Relaxed surfaces of NiAs (P63/mmc)

Miller indices refer to the conventional cell with roughly a = 3.6 Å, c = 5.0 Å. A slab's termination, or an adsorbate's site, needn't be the most stable one. Unless it was free, the lattice is the bulk crystal's, which may come from another functional.

A (10-10) slab (12 As and 12 Ni atoms), relaxed in r2SCAN:
24
Lattice="5.014 0 0 0 7.2054 0 0 0 22.3001" pbc="T T F"
As 4.044 0.006 7.134
As 3.473 3.609 7.134
Ni 2.554 1.556 8.204
Ni 4.962 2.06 8.204
Ni 4.962 5.158 8.204
Ni 2.554 5.662 8.204
As 0.986 0.006 8.955
As 1.516 3.609 8.955
As 3.758 1.808 10.213
As 3.758 5.41 10.213
Ni 2.434 0.006 11
Ni 0.068 3.609 11
Ni 4.941 0.006 11.283
Ni 2.575 3.609 11.283
As 1.251 1.808 12.07
As 1.251 5.41 12.07
As 3.493 0.006 13.329
As 4.023 3.609 13.329
Ni 0.047 1.556 14.079
Ni 2.455 2.06 14.079
Ni 2.455 5.158 14.079
Ni 0.047 5.662 14.079
As 1.537 0.006 15.15
As 0.966 3.609 15.15

A (10-10) slab with H added as an adsorbate (24 As, 1 H and 24 Ni atoms), relaxed in r2SCAN with the first 28 atoms held:
49
Lattice="5.014 7.2054 0 -5.014 7.2054 0 0 0 22.3001" pbc="T T F"
As -1.541 3.609 5.884
As -0.97 7.212 5.884
As 4.044 7.212 5.884
As -1.541 10.814 5.884
Ni -0.052 2.06 6.954
Ni -0.052 5.158 6.954
Ni -2.46 5.662 6.954
Ni 2.554 5.662 6.954
Ni -2.46 8.761 6.954
Ni 2.554 8.761 6.954
Ni -0.052 9.265 6.954
Ni -0.052 12.364 6.954
As 1.516 3.609 7.705
As -4.028 7.212 7.705
As 0.986 7.212 7.705
As 1.516 10.814 7.705
As -1.256 1.808 8.963
As -1.256 5.41 8.963
As 3.758 5.41 8.963
As -1.256 9.013 8.963
Ni 0.068 3.609 9.75
Ni -2.58 7.212 9.75
Ni 2.434 7.212 9.75
Ni 0.068 10.814 9.75
Ni -2.439 3.609 10.033
Ni -0.073 7.212 10.033
Ni 4.941 7.212 10.033
Ni -2.439 10.814 10.033
As 1.225 1.813 10.847
As -3.763 5.41 10.822
As 1.251 5.41 10.819
As 1.278 9.007 10.847
As -1.041 3.649 12.033
As 3.543 7.172 12.033
As -1.53 7.241 12.086
As -0.982 10.785 12.086
Ni -2.558 5.217 12.829
Ni 2.469 5.165 12.811
Ni 0.034 5.656 12.811
Ni 0.077 8.757 12.838
Ni -2.589 9.269 12.838
Ni 0.046 12.809 12.829
Ni -0.022 1.651 12.936
Ni 2.524 9.169 12.936
As 0.999 3.679 13.915
As 1.503 7.142 13.915
As -3.54 7.222 13.907
As 1.028 10.804 13.907
H -1.256 1.808 13.98

A (10-10) slab with H added as an adsorbate (24 As, 1 H and 24 Ni atoms), relaxed in r2SCAN with the first 28 atoms held:
49
Lattice="5.014 7.2054 0 -5.014 7.2054 0 0 0 22.3001" pbc="T T F"
As -1.541 3.609 5.884
As -0.97 7.212 5.884
As 4.044 7.212 5.884
As -1.541 10.814 5.884
Ni -0.052 2.06 6.954
Ni -0.052 5.158 6.954
Ni -2.46 5.662 6.954
Ni 2.554 5.662 6.954
Ni -2.46 8.761 6.954
Ni 2.554 8.761 6.954
Ni -0.052 9.265 6.954
Ni -0.052 12.364 6.954
As 1.516 3.609 7.705
As -4.028 7.212 7.705
As 0.986 7.212 7.705
As 1.516 10.814 7.705
As -1.256 1.808 8.963
As -1.256 5.41 8.963
As 3.758 5.41 8.963
As -1.256 9.013 8.963
Ni 0.068 3.609 9.75
Ni -2.58 7.212 9.75
Ni 2.434 7.212 9.75
Ni 0.068 10.814 9.75
Ni -2.439 3.609 10.033
Ni -0.073 7.212 10.033
Ni 4.941 7.212 10.033
Ni -2.439 10.814 10.033
As 1.245 1.82 10.848
As 1.258 5.416 10.841
As 1.26 9.006 10.839
As 1.247 12.605 10.848
As -1.494 7.218 12.008
As -1.126 3.699 12.102
As -1.109 10.722 12.095
As 3.663 7.206 12.159
Ni -0.011 1.812 12.85
Ni 0.036 5.681 12.839
Ni 0.038 8.744 12.84
Ni 2.439 5.226 12.865
Ni -2.579 5.301 12.919
Ni -2.581 9.145 12.916
Ni 2.44 9.175 12.865
Ni -0.007 12.608 12.851
As 1.022 3.669 13.927
As 1.559 7.204 13.929
As 1.049 10.757 13.924
As -3.855 7.215 13.953
H -4.532 7.212 15.321

A (10-10) slab with CH3 added as an adsorbate (24 As, 1 C, 3 H and 24 Ni atoms), relaxed in r2SCAN with the first 28 atoms held:
52
Lattice="5.014 7.2054 0 -5.014 7.2054 0 0 0 22.3001" pbc="T T F"
As -1.541 3.609 5.884
As -0.97 7.212 5.884
As 4.044 7.212 5.884
As -1.541 10.814 5.884
Ni -0.052 2.06 6.954
Ni -0.052 5.158 6.954
Ni -2.46 5.662 6.954
Ni 2.554 5.662 6.954
Ni -2.46 8.761 6.954
Ni 2.554 8.761 6.954
Ni -0.052 9.265 6.954
Ni -0.052 12.364 6.954
As 1.516 3.609 7.705
As -4.028 7.212 7.705
As 0.986 7.212 7.705
As 1.516 10.814 7.705
As -1.256 1.808 8.963
As -1.256 5.41 8.963
As 3.758 5.41 8.963
As -1.256 9.013 8.963
Ni 0.068 3.609 9.75
Ni -2.58 7.212 9.75
Ni 2.434 7.212 9.75
Ni 0.068 10.814 9.75
Ni -2.439 3.609 10.033
Ni -0.073 7.212 10.033
Ni 4.941 7.212 10.033
Ni -2.439 10.814 10.033
As -3.749 5.408 10.856
As 1.23 5.408 10.875
As -3.749 9.016 10.856
As 1.23 9.015 10.875
As 3.741 7.212 12.134
As -1.379 3.611 12.175
As -1.171 7.212 12.158
As -1.378 10.813 12.175
Ni -0.004 1.882 12.852
Ni 0.02 5.312 12.919
Ni -2.563 5.472 12.94
Ni 2.42 5.481 12.931
Ni 2.42 8.943 12.932
Ni -2.562 8.952 12.94
Ni 0.02 9.111 12.919
Ni -0.004 12.543 12.853
As -3.931 7.213 13.893
As 1.337 3.595 13.967
As 1.079 7.212 13.964
As 1.336 10.829 13.967
C -4.392 7.216 15.807
H 4.552 7.22 15.902
H -3.976 6.319 16.26
H -3.969 8.11 16.259

A (10-10) slab (24 As and 24 Ni atoms), relaxed in r2SCAN with the first 28 atoms held:
48
Lattice="5.014 7.2054 0 -5.014 7.2054 0 0 0 22.3001" pbc="T T F"
As -1.541 3.609 5.884
As -0.97 7.212 5.884
As 4.044 7.212 5.884
As -1.541 10.814 5.884
Ni -0.052 2.06 6.954
Ni -0.052 5.158 6.954
Ni -2.46 5.662 6.954
Ni 2.554 5.662 6.954
Ni -2.46 8.761 6.954
Ni 2.554 8.761 6.954
Ni -0.052 9.265 6.954
Ni -0.052 12.364 6.954
As 1.516 3.609 7.705
As -4.028 7.212 7.705
As 0.986 7.212 7.705
As 1.516 10.814 7.705
As -1.256 1.808 8.963
As -1.256 5.41 8.963
As 3.758 5.41 8.963
As -1.256 9.013 8.963
Ni 0.068 3.609 9.75
Ni -2.58 7.212 9.75
Ni 2.434 7.212 9.75
Ni 0.068 10.814 9.75
Ni -2.439 3.609 10.033
Ni -0.073 7.212 10.033
Ni 4.941 7.212 10.033
Ni -2.439 10.814 10.033
As 1.251 1.808 10.88
As -3.763 5.41 10.88
As 1.251 5.41 10.88
As 1.251 9.013 10.88
As -1.544 3.609 12.223
As -0.97 7.212 12.222
As 4.044 7.212 12.223
As -1.542 10.816 12.222
Ni 0.054 2.092 12.926
Ni 0.053 5.126 12.927
Ni -2.566 5.694 12.928
Ni 2.447 5.695 12.927
Ni -2.566 8.73 12.927
Ni 2.447 8.729 12.927
Ni 0.053 9.297 12.927
Ni 0.054 12.334 12.927
As 1.559 3.61 13.998
As -4.072 7.213 13.998
As 0.941 7.212 13.998
As 1.558 10.815 13.998

A (10-10) slab with H added as an adsorbate (24 As, 1 H and 24 Ni atoms), relaxed in r2SCAN with the first 28 atoms held:
49
Lattice="5.014 7.2054 0 -5.014 7.2054 0 0 0 22.3001" pbc="T T F"
As -1.541 3.609 5.884
As -0.97 7.212 5.884
As 4.044 7.212 5.884
As -1.541 10.814 5.884
Ni -0.052 2.06 6.954
Ni -0.052 5.158 6.954
Ni -2.46 5.662 6.954
Ni 2.554 5.662 6.954
Ni -2.46 8.761 6.954
Ni 2.554 8.761 6.954
Ni -0.052 9.265 6.954
Ni -0.052 12.364 6.954
As 1.516 3.609 7.705
As -4.028 7.212 7.705
As 0.986 7.212 7.705
As 1.516 10.814 7.705
As -1.256 1.808 8.963
As -1.256 5.41 8.963
As 3.758 5.41 8.963
As -1.256 9.013 8.963
Ni 0.068 3.609 9.75
Ni -2.58 7.212 9.75
Ni 2.434 7.212 9.75
Ni 0.068 10.814 9.75
Ni -2.439 3.609 10.033
Ni -0.073 7.212 10.033
Ni 4.941 7.212 10.033
Ni -2.439 10.814 10.033
As -3.763 5.41 10.875
As 1.252 5.41 10.878
As -3.739 9.015 10.901
As 1.228 9.011 10.901
As -1.572 3.544 12.243
As -1.073 7.145 12.154
As 4.082 7.272 12.246
As -1.435 10.878 12.153
Ni 0.101 2.143 12.946
Ni 0.044 5.089 12.911
Ni -2.564 5.589 12.92
Ni 2.463 5.728 12.911
Ni 2.406 8.673 12.945
Ni 0.057 12.432 12.922
Ni -2.486 8.875 13.021
Ni -0.021 9.149 13.021
As 1.589 3.7 14.004
As 0.918 7.118 14.003
As -3.967 7.241 14.001
As 1.463 10.78 14
H -1.253 9.011 14.067

A (10-10) slab with H added as an adsorbate (24 As, 1 H and 24 Ni atoms), relaxed in r2SCAN with the first 28 atoms held:
49
Lattice="5.014 7.2054 0 -5.014 7.2054 0 0 0 22.3001" pbc="T T F"
As -1.541 3.609 5.884
As -0.97 7.212 5.884
As 4.044 7.212 5.884
As -1.541 10.814 5.884
Ni -0.052 2.06 6.954
Ni -0.052 5.158 6.954
Ni -2.46 5.662 6.954
Ni 2.554 5.662 6.954
Ni -2.46 8.761 6.954
Ni 2.554 8.761 6.954
Ni -0.052 9.265 6.954
Ni -0.052 12.364 6.954
As 1.516 3.609 7.705
As -4.028 7.212 7.705
As 0.986 7.212 7.705
As 1.516 10.814 7.705
As -1.256 1.808 8.963
As -1.256 5.41 8.963
As 3.758 5.41 8.963
As -1.256 9.013 8.963
Ni 0.068 3.609 9.75
Ni -2.58 7.212 9.75
Ni 2.434 7.212 9.75
Ni 0.068 10.814 9.75
Ni -2.439 3.609 10.033
Ni -0.073 7.212 10.033
Ni 4.941 7.212 10.033
Ni -2.439 10.814 10.033
As 1.236 1.801 10.874
As -3.748 5.404 10.891
As 1.237 5.417 10.874
As 1.265 9.02 10.89
As -1.372 3.612 12.169
As 4.015 7.136 12.204
As -0.993 7.29 12.206
As -1.537 10.812 12.244
Ni 2.476 5.628 12.906
Ni -2.541 5.66 12.915
Ni -2.54 8.788 12.908
Ni 2.474 8.775 12.914
Ni 0.03 1.851 12.955
Ni 0.031 5.369 12.955
Ni 0.097 9.364 12.97
Ni 0.097 12.266 12.969
As 1.337 3.609 13.931
As -4.011 7.139 14.009
As 1.011 7.287 14.007
As 1.685 10.818 13.999
H 2.056 3.608 15.268
